Relaxed crystal structures

Yb4Rh7As6 (Im-3m), relaxed in r2SCAN:
{"group": "Im-3m", "cell": {"a": 8.323}, "sites": [["Yb", "8c", 0.25, 0.25, 0.25], ["Rh", "2a", 0, 0, 0], ["Rh", "12d", 0.25, 0, 0.5], ["As", "12e", 0.3202, 0, 0]]}

Lu4Rh7As6 (Im-3m), relaxed in r2SCAN:
{"group": "Im-3m", "cell": {"a": 8.272}, "sites": [["Lu", "8c", 0.25, 0.25, 0.25], ["Rh", "2a", 0, 0, 0], ["Rh", "12d", 0.25, 0, 0.5], ["As", "12e", 0.3172, 0, 0]]}

Lu4Pt7As6 (Im-3m), relaxed in r2SCAN:
{"group": "Im-3m", "cell": {"a": 8.475}, "sites": [["Lu", "8c", 0.25, 0.25, 0.25], ["Pt", "2a", 0, 0, 0], ["Pt", "12d", 0.25, 0, 0.5], ["As", "12e", 0.3103, 0, 0]]}

La7Pt4As6 (R-3m), relaxed in r2SCAN:
{"group": "R-3m", "cell": {"a": 4.404, "c": 79.066}, "sites": [["La", "6c", 0, 0, 0.026], ["La", "6c", 0, 0, 0.0768], ["La", "6c", 0, 0, 0.7885], ["La", "3b", 0, 0, 0.5], ["Pt", "6c", 0, 0, 0.3331], ["Pt", "6c", 0, 0, 0.3827], ["As", "6c", 0, 0, 0.7189], ["As", "6c", 0, 0, 0.4323], ["As", "6c", 0, 0, 0.1441]]}

Ac7Pt4As6 (R-3m), relaxed in r2SCAN:
{"group": "R-3m", "cell": {"a": 4.512, "c": 82.394}, "sites": [["Ac", "6c", 0, 0, 0.0253], ["Ac", "6c", 0, 0, 0.0759], ["Ac", "6c", 0, 0, 0.788], ["Ac", "3b", 0, 0, 0.5], ["Pt", "6c", 0, 0, 0.3332], ["Pt", "6c", 0, 0, 0.3827], ["As", "6c", 0, 0, 0.7179], ["As", "6c", 0, 0, 0.4317], ["As", "6c", 0, 0, 0.1439]]}
